Relaxed crystal structures

V2GaSn (Fm-3m), relaxed in r2SCAN:
{"group": "Fm-3m", "cell": {"a": 6.442}, "sites": [["V", "8c", 0.25, 0.25, 0.25], ["Ga", "4a", 0, 0, 0], ["Sn", "4b", 0.5, 0.5, 0.5]]}

V2GaSn (P4/mmm), relaxed in r2SCAN:
{"group": "P4/mmm", "cell": {"a": 3.326, "c": 6.03}, "sites": [["Ga", "1a", 0, 0, 0], ["Sn", "1b", 0, 0, 0.5], ["V", "2h", 0.5, 0.5, 0.2306]]}

V2GaSn (I4/mcm), relaxed in r2SCAN:
{"group": "I4/mcm", "cell": {"a": 10.659, "c": 4.863}, "sites": [["Ga", "4a", 0, 0, 0.25], ["Ga", "4b", 0, 0.5, 0.25], ["Sn", "8h", 0.1729, 0.6729, 0], ["V", "16k", 0.0643, 0.2124, 0]]}

V2GaSn (P4/nmm), relaxed in r2SCAN:
{"group": "P4/nmm", "origin": 2, "cell": {"a": 3.424, "c": 11.402}, "sites": [["Ga", "2c", 0.25, 0.25, 0.0601], ["V", "2c", 0.25, 0.25, 0.8225], ["V", "2c", 0.25, 0.25, 0.2917], ["Sn", "2c", 0.25, 0.25, 0.5802]]}

V2GaSn (P4/mmm), relaxed in r2SCAN:
{"group": "P4/mmm", "cell": {"a": 3.016, "c": 7.395}, "sites": [["V", "2g", 0, 0, 0.2274], ["Ga", "1c", 0.5, 0.5, 0], ["Sn", "1d", 0.5, 0.5, 0.5]]}

V2GaSn (P4/mmm), relaxed in r2SCAN:
{"group": "P4/mmm", "cell": {"a": 4.2, "c": 3.809}, "sites": [["Ga", "1a", 0, 0, 0], ["Sn", "1c", 0.5, 0.5, 0], ["V", "2e", 0, 0.5, 0.5]]}

V2GaSn (P-6m2), relaxed in r2SCAN:
{"group": "P-6m2", "cell": {"a": 5.328, "c": 9.295}, "sites": [["V", "6n", 0.4976, 0.5024, 0.2539], ["Ga", "2g", 0, 0, 0.2544], ["Sn", "1c", "1/3", "2/3", 0], ["Sn", "1e", "2/3", "1/3", 0], ["Ga", "1d", "1/3", "2/3", 0.5], ["Sn", "1f", "2/3", "1/3", 0.5]]}

V2GaSn (I4/mmm), relaxed in r2SCAN:
{"group": "I4/mmm", "cell": {"a": 4.202, "c": 7.604}, "sites": [["Ga", "2a", 0, 0, 0], ["Sn", "2b", 0, 0, 0.5], ["V", "4d", 0, 0.5, 0.25]]}

V2GaSn (Cmmm), relaxed in r2SCAN:
{"group": "Cmmm", "cell": {"a": 64.501, "b": 4.336, "c": 4.317}, "sites": [["Ga", "2a", 0, 0, 0], ["Ga", "2c", 0.5, 0, 0.5], ["V", "4h", 0.0242, 0, 0.5], ["V", "4g", 0.5243, 0, 0], ["Ga", "4g", 0.048, 0, 0], ["V", "4h", 0.5464, 0, 0.5], ["V", "4h", 0.0708, 0, 0.5], ["V", "4g", 0.5706, 0, 0], ["V", "4g", 0.0938, 0, 0], ["Ga", "4h", 0.5933, 0, 0.5], ["V", "4h", 0.1167, 0, 0.5], ["V", "4g", 0.6181, 0, 0], ["Ga", "4h", 0.6408, 0, 0.5], ["Sn", "4g", 0.1481, 0, 0], ["Sn", "4h", 0.1805, 0, 0.5], ["Sn", "4h", 0.7089, 0, 0.5], ["Sn", "4g", 0.7363, 0, 0]]}

V2GaSn (Cmmm), relaxed in r2SCAN:
{"group": "Cmmm", "cell": {"a": 58.695, "b": 4.544, "c": 4.528}, "sites": [["Ga", "2a", 0, 0, 0], ["Ga", "2c", 0.5, 0, 0.5], ["V", "4h", 0.0246, 0, 0.5], ["V", "4g", 0.5246, 0, 0], ["V", "4g", 0.0466, 0, 0], ["V", "4h", 0.5467, 0, 0.5], ["Ga", "4h", 0.0708, 0, 0.5], ["Ga", "4g", 0.5708, 0, 0], ["V", "4g", 0.096, 0, 0], ["V", "4h", 0.5944, 0, 0.5], ["V", "4h", 0.1174, 0, 0.5], ["V", "4g", 0.6172, 0, 0], ["Ga", "4h", 0.6388, 0, 0.5], ["Sn", "4g", 0.1461, 0, 0], ["Sn", "4h", 0.1776, 0, 0.5], ["Sn", "4h", 0.7066, 0, 0.5], ["Sn", "4g", 0.7357, 0, 0]]}

V2GaSn (Cmmm), relaxed in r2SCAN:
{"group": "Cmmm", "cell": {"a": 161.544, "b": 4.387, "c": 4.365}, "sites": [["Ga", "2a", 0, 0, 0], ["Ga", "2c", 0.5, 0, 0.5], ["V", "4h", 0.0095, 0, 0.5], ["V", "4g", 0.5095, 0, 0], ["V", "4g", 0.0182, 0, 0], ["Ga", "4h", 0.5189, 0, 0.5], ["V", "4h", 0.0278, 0, 0.5], ["V", "4g", 0.5278, 0, 0], ["Ga", "4g", 0.037, 0, 0], ["V", "4h", 0.5369, 0, 0.5], ["V", "4h", 0.0462, 0, 0.5], ["V", "4g", 0.5461, 0, 0], ["V", "4g", 0.0553, 0, 0], ["Ga", "4h", 0.5553, 0, 0.5], ["V", "4h", 0.0645, 0, 0.5], ["V", "4g", 0.5645, 0, 0], ["Ga", "4g", 0.0737, 0, 0], ["V", "4h", 0.5736, 0, 0.5], ["V", "4h", 0.0829, 0, 0.5], ["V", "4g", 0.5828, 0, 0], ["V", "4g", 0.092, 0, 0], ["Ga", "4h", 0.592, 0, 0.5], ["V", "4h", 0.1012, 0, 0.5], ["V", "4g", 0.6012, 0, 0], ["Ga", "4g", 0.1101, 0, 0], ["V", "4h", 0.6106, 0, 0.5], ["V", "4h", 0.12, 0, 0.5], ["V", "4g", 0.6192, 0, 0], ["Ga", "4g", 0.1299, 0, 0], ["Ga", "4h", 0.6285, 0, 0.5], ["Ga", "4h", 0.1389, 0, 0.5], ["Sn", "4h", 0.6481, 0, 0.5], ["Sn", "4g", 0.6589, 0, 0], ["Sn", "4g", 0.1696, 0, 0], ["Sn", "4h", 0.1804, 0, 0.5], ["Sn", "4h", 0.6911, 0, 0.5], ["Sn", "4g", 0.7018, 0, 0], ["Sn", "4g", 0.2125, 0, 0], ["Sn", "4h", 0.2232, 0, 0.5], ["Sn", "4h", 0.7339, 0, 0.5], ["Sn", "4g", 0.7447, 0, 0]]}

V2GaSn (F-43m), relaxed in r2SCAN:
{"group": "F-43m", "cell": {"a": 6.419}, "sites": [["V", "4a", 0, 0, 0], ["V", "4c", 0.25, 0.25, 0.25], ["Ga", "4b", 0.5, 0.5, 0.5], ["Sn", "4d", 0.75, 0.75, 0.75]]}

V2GaSn (P-1), relaxed in r2SCAN:
{"group": "P-1", "cell": {"a": 5.484, "b": 5.447, "c": 20.648, "alpha": 84.46, "beta": 88.09, "gamma": 61.26}, "sites": [["V", "2i", 0.0138, 0.4436, 0.1645], ["V", "2i", 0.1609, 0.1858, 0.9459], ["V", "2i", 0.2417, 0.0807, 0.2667], ["V", "2i", 0.2493, 0.0013, 0.4997], ["V", "2i", 0.2818, 0.4102, 0.7257], ["V", "2i", 0.2636, 0.8914, 0.7342], ["V", "2i", 0.3407, 0.8148, 0.053], ["V", "2i", 0.4809, 0.5538, 0.8404], ["Ga", "2i", 0.03, 0.9438, 0.1612], ["Ga", "2i", 0.1597, 0.6847, 0.9462], ["Ga", "2i", 0.3377, 0.3131, 0.0553], ["Ga", "2i", 0.4648, 0.0648, 0.8359], ["Sn", "2i", 0.0911, 0.784, 0.6151], ["Sn", "2i", 0.2249, 0.5784, 0.2857], ["Sn", "2i", 0.2488, 0.5139, 0.4647], ["Sn", "2i", 0.4256, 0.1244, 0.6151]]}

VSn (P-1), relaxed in r2SCAN:
{"group": "P-1", "cell": {"a": 5.466, "b": 5.446, "c": 11.596, "alpha": 86.13, "beta": 93.05, "gamma": 61.47}, "sites": [["V", "2i", 0.1677, 0.0866, 0.0901], ["V", "2i", 0.6433, 0.6188, 0.0976], ["V", "2i", 0.6534, 0.0926, 0.0888], ["V", "2i", 0.2475, 0.0008, 0.4991], ["Sn", "2i", 0.1629, 0.5906, 0.1182], ["Sn", "2i", 0.2358, 0.5151, 0.4397], ["Sn", "2i", 0.1275, 0.778, 0.7066], ["Sn", "2i", 0.462, 0.1225, 0.7005]]}
